Relaxed structures: Fm-3m Pt(110) on Fm-3m Li2Te(110)

8 cells of Pt(110) on 3 of Li2Te(110), with [001] along [1-1-2]; the film is strained by +0.9% and +0.9% in the plane and −0.9% along its normal. The learned potential PET-MAD placed the film on the substrate, for up to three pairs of terminations. DFT then relaxed up to 6 Å on each side of the interface, with the rest of the substrate held and the rest of the film rigid, and the same atoms of each slab alone.

The interface (Li48Pt72Te24), relaxed in r2SCAN+rVV10:
144
Lattice="4.5849 6.484 0 -9.1698 6.484 0 0 0 43.2" pbc="T T F"
Te -2.284 3.242 7.249
Te -6.869 9.726 7.249
Te -2.284 9.726 7.249
Li 0.009 1.809 7.421
Li -4.578 4.674 7.423
Li 0.007 4.674 7.423
Li -4.576 8.293 7.421
Li 0.009 8.293 7.421
Li -4.578 11.158 7.423
Li -2.291 1.647 9.527
Li -2.292 4.837 9.522
Li 2.293 4.837 9.522
Te -9.167 6.484 9.51
Te -4.582 6.484 9.51
Te 0.003 6.484 9.51
Li -6.876 8.131 9.527
Li -2.291 8.131 9.527
Li -2.292 11.321 9.522
Li 0 1.621 11.817
Te -2.292 3.242 11.817
Te 2.292 3.242 11.817
Li -4.585 4.863 11.817
Li 0 4.863 11.817
Li -4.585 8.105 11.817
Li 0 8.105 11.817
Te -2.292 9.726 11.817
Li -4.585 11.347 11.817
Te 0 0 14.109
Li -2.292 1.621 14.109
Li -6.877 4.863 14.109
Li -2.292 4.863 14.109
Li 2.292 4.863 14.109
Te -4.585 6.484 14.109
Te 0 6.484 14.109
Li -6.877 8.105 14.109
Li -2.292 8.105 14.109
Li 0 1.621 16.402
Te -2.292 3.242 16.402
Te 2.292 3.242 16.402
Li -4.585 4.863 16.402
Li 0 4.863 16.402
Li -4.585 8.105 16.402
Li 0 8.105 16.402
Te -2.292 9.726 16.402
Li -4.585 11.347 16.402
Te 0 0 18.694
Li -2.292 1.621 18.694
Li -6.877 4.863 18.694
Li -2.292 4.863 18.694
Li 2.292 4.863 18.694
Te -4.585 6.484 18.694
Te 0 6.484 18.694
Li -6.877 8.105 18.694
Li -2.292 8.105 18.694
Li 0.026 1.777 20.801
Li -0.027 4.686 20.781
Li -4.514 11.257 20.813
Li 0.04 8.071 20.895
Te -6.827 9.722 20.89
Te -2.362 3.3 20.969
Li -4.596 8.141 20.985
Li -4.695 4.81 21.062
Te -2.272 9.639 21.073
Te 0.072 0.173 22.954
Te 0.441 6.031 23.025
Li 3.005 4.609 23.2
Li 2.204 8.157 23.192
Li 1.363 2.501 23.721
Li -2.383 4.94 23.674
Li -3.142 10.452 23.722
Te -5.136 7.06 23.79
Li -0.815 8.732 23.764
Pt -5.26 4.683 24.986
Pt -7.495 6.382 25.007
Pt -3.061 7.931 25.088
Pt -5.38 9.483 25.076
Pt -0.762 1.392 25.181
Pt -3.107 3.027 25.236
Pt 1.461 4.728 25.172
Pt -0.815 6.366 25.239
Pt -0.823 3.856 26.426
Pt 3.84 5.432 26.352
Pt -0.827 8.815 26.407
Pt -3.056 10.386 26.373
Pt 1.513 2.297 26.463
Pt -3.074 5.492 26.473
Pt 1.514 7.136 26.5
Pt -5.374 7.096 26.602
Pt -0.792 1.451 27.848
Pt -7.711 6.299 27.821
Pt -3.069 3.063 27.93
Pt -5.375 4.667 27.86
Pt 1.499 4.699 27.853
Pt -0.787 6.315 27.879
Pt -3.064 7.949 27.867
Pt -5.364 9.599 27.862
Pt 1.503 2.252 29.22
Pt -0.766 3.883 29.235
Pt -3.08 5.506 29.23
Pt 3.805 5.513 29.207
Pt -5.382 7.128 29.243
Pt 1.506 7.108 29.248
Pt -0.791 8.75 29.221
Pt -3.084 10.37 29.205
Pt -0.783 1.449 30.612
Pt -3.075 3.07 30.612
Pt -5.368 4.691 30.612
Pt 1.51 4.691 30.612
Pt -7.66 6.312 30.612
Pt -0.783 6.312 30.612
Pt -3.075 7.933 30.612
Pt -5.368 9.554 30.612
Pt 1.512 2.26 31.961
Pt -0.781 3.881 31.961
Pt -3.073 5.502 31.961
Pt 3.804 5.502 31.961
Pt -5.366 7.123 31.961
Pt 1.512 7.123 31.961
Pt -0.781 8.744 31.961
Pt -3.073 10.365 31.961
Pt -0.778 1.451 33.324
Pt -3.07 3.072 33.324
Pt -5.362 4.694 33.324
Pt 1.515 4.693 33.324
Pt -7.655 6.314 33.324
Pt -0.778 6.314 33.324
Pt -3.07 7.935 33.324
Pt -5.363 9.556 33.324
Pt 1.52 2.263 34.827
Pt -0.773 3.884 34.827
Pt -3.065 5.505 34.827
Pt 3.812 5.505 34.827
Pt -5.357 7.126 34.827
Pt 1.52 7.126 34.827
Pt -0.772 8.747 34.827
Pt -3.065 10.368 34.827
Pt -0.769 1.453 35.973
Pt -3.062 3.074 35.973
Pt -5.354 4.695 35.973
Pt 1.523 4.695 35.973
Pt -7.647 6.316 35.973
Pt -0.769 6.316 35.973
Pt -3.062 7.937 35.973
Pt -5.354 9.558 35.973

The strained slab of Fm-3m Pt(110) alone (Pt72), relaxed in r2SCAN+rVV10:
72
Lattice="4.5849 6.484 0 -9.1698 6.484 0 0 0 24" pbc="T T F"
Pt -0.777 1.439 6.663
Pt -3.068 3.059 6.663
Pt -5.361 4.68 6.663
Pt 1.516 4.681 6.663
Pt -7.654 6.302 6.663
Pt -0.776 6.301 6.663
Pt -3.069 7.923 6.663
Pt -5.361 9.543 6.663
Pt 1.514 2.249 7.8
Pt -0.779 3.87 7.801
Pt -3.071 5.491 7.799
Pt 3.806 5.49 7.8
Pt -5.364 7.111 7.799
Pt 1.514 7.111 7.8
Pt -0.779 8.732 7.799
Pt -3.071 10.354 7.8
Pt -0.786 1.437 9.303
Pt -3.078 3.058 9.303
Pt -5.37 4.679 9.303
Pt 1.507 4.679 9.303
Pt -7.663 6.3 9.303
Pt -0.786 6.3 9.303
Pt -3.078 7.921 9.303
Pt -5.37 9.542 9.303
Pt 1.505 2.247 10.627
Pt -0.788 3.868 10.627
Pt -3.08 5.489 10.627
Pt 3.797 5.489 10.627
Pt -5.373 7.11 10.627
Pt 1.505 7.11 10.627
Pt -0.788 8.731 10.627
Pt -3.08 10.352 10.627
Pt -0.789 1.436 12.007
Pt -3.081 3.057 12.007
Pt -5.374 4.678 12.007
Pt 1.504 4.678 12.007
Pt -7.666 6.299 12.007
Pt -0.789 6.299 12.007
Pt -3.081 7.92 12.007
Pt -5.374 9.541 12.007
Pt 1.506 2.247 13.356
Pt -0.786 3.868 13.356
Pt -3.079 5.489 13.356
Pt 3.798 5.489 13.356
Pt -5.371 7.11 13.356
Pt 1.506 7.11 13.356
Pt -0.786 8.731 13.356
Pt -3.079 10.352 13.356
Pt -0.783 1.438 14.719
Pt -3.076 3.059 14.719
Pt -5.368 4.68 14.719
Pt 1.509 4.68 14.719
Pt -7.661 6.301 14.719
Pt -0.783 6.301 14.719
Pt -3.076 7.922 14.719
Pt -5.368 9.543 14.719
Pt 1.514 2.25 16.222
Pt -0.778 3.871 16.222
Pt -3.071 5.492 16.222
Pt 3.807 5.492 16.222
Pt -5.363 7.113 16.222
Pt 1.514 7.113 16.222
Pt -0.778 8.734 16.222
Pt -3.071 10.355 16.222
Pt -0.775 1.44 17.368
Pt -3.067 3.061 17.368
Pt -5.36 4.682 17.368
Pt 1.517 4.682 17.368
Pt -7.652 6.303 17.368
Pt -0.775 6.303 17.368
Pt -3.067 7.924 17.368
Pt -5.36 9.545 17.368
